Relaxed structures: R-3m Y2C(0001) on Fm-3m ZrO2(111)

1 cell of Y2C(0001) on 1 of ZrO2(111), with [11-20] along [10-1]; the film is strained by −0.5% and −0.5% in the plane and +0.6% along its normal. The learned potential PET-MAD placed the film on the substrate, for up to three pairs of terminations. DFT then relaxed up to 6 Å on each side of the interface, with the rest of the substrate held and the rest of the film rigid, and the same atoms of each slab alone.

The strained slab of R-3m Y2C(0001) alone (2 C and 4 Y atoms), relaxed in r2SCAN+rVV10:
6
Lattice="3.5926 0 0 -1.7963 3.1113 0 0 0 22.4" pbc="T T F"
Y 0.011 2.05 6.9
C 1.801 3.091 8.125
Y 1.804 1.015 9.578
Y 1.802 3.098 12.892
C 1.797 1.025 14.279
Y 0.004 2.061 15.581
